Relaxed structures: HfTaSe

Sheets with different numbers of (001) layers were taken from layered HfTaSe, stacked as in the bulk. Indices refer to the conventional cell of the ordered crystal (P4/nmm). Each sheet stands free in vacuum, and its atoms and in-plane lattice relaxed.

A sheet of HfTaSe (P4/nmm), 1 layer, relaxed in r2SCAN+D3(BJ):
6
Lattice="3.4735 0 0 0 3.4735 0 0 0 20.2832" pbc="T T F"
Se 1.737 0 6.549
Hf 0 1.737 7.671
Ta 1.737 0 9.409
Ta 0 1.737 10.874
Hf 1.737 0 12.612
Se 0 1.737 13.734

A sheet of HfTaSe (P4/nmm), 1 layer, relaxed in rVV10:
6
Lattice="3.5127 0 0 0 3.5127 0 0 0 20.2832" pbc="T T F"
Se 1.756 0 6.479
Hf 0 1.756 7.659
Ta 1.756 0 9.399
Ta 0 1.756 10.884
Hf 1.756 0 12.624
Se 0 1.756 13.804

A sheet of HfTaSe (P4/nmm), 2 layers, relaxed in r2SCAN+D3(BJ):
12
Lattice="3.4761 0 0 0 3.4761 0 0 0 30.3173" pbc="T T F"
Se 1.738 0 6.684
Hf 0 1.738 7.801
Ta 1.738 0 9.542
Ta 0 1.738 10.996
Hf 1.738 0 12.753
Se 0 1.738 13.838
Se 1.738 0 16.479
Hf 0 1.738 17.564
Ta 1.738 0 19.321
Ta 0 1.738 20.776
Hf 1.738 0 22.517
Se 0 1.738 23.634

A sheet of HfTaSe (P4/nmm), 2 layers, relaxed in rVV10:
12
Lattice="3.5163 0 0 0 3.5163 0 0 0 30.3173" pbc="T T F"
Se 1.758 0 6.485
Hf 0 1.758 7.66
Ta 1.758 0 9.403
Ta 0 1.758 10.88
Hf 1.758 0 12.639
Se 0 1.758 13.792
Se 1.758 0 16.525
Hf 0 1.758 17.678
Ta 1.758 0 19.437
Ta 0 1.758 20.914
Hf 1.758 0 22.658
Se 0 1.758 23.833

A sheet of HfTaSe (P4/nmm), 3 layers, relaxed in r2SCAN+D3(BJ):
18
Lattice="3.4771 0 0 0 3.4771 0 0 0 40.3514" pbc="T T F"
Se 1.739 0 6.818
Hf 0 1.739 7.935
Ta 1.739 0 9.676
Ta 0 1.739 11.129
Hf 1.739 0 12.887
Se 0 1.739 13.971
Se 1.739 0 16.611
Hf 0 1.739 17.696
Ta 1.739 0 19.453
Ta 0 1.739 20.898
Hf 1.739 0 22.655
Se 0 1.739 23.74
Se 1.739 0 26.381
Hf 0 1.739 27.464
Ta 1.739 0 29.222
Ta 0 1.739 30.676
Hf 1.739 0 32.417
Se 0 1.739 33.533

A sheet of HfTaSe (P4/nmm), 3 layers, relaxed in rVV10:
18
Lattice="3.5175 0 0 0 3.5175 0 0 0 40.3514" pbc="T T F"
Se 1.759 0 6.492
Hf 0 1.759 7.665
Ta 1.759 0 9.409
Ta 0 1.759 10.886
Hf 1.759 0 12.645
Se 0 1.759 13.797
Se 1.759 0 16.529
Hf 0 1.759 17.679
Ta 1.759 0 19.441
Ta 0 1.759 20.91
Hf 1.759 0 22.672
Se 0 1.759 23.822
Se 1.759 0 26.555
Hf 0 1.759 27.706
Ta 1.759 0 29.466
Ta 0 1.759 30.942
Hf 1.759 0 32.686
Se 0 1.759 33.86
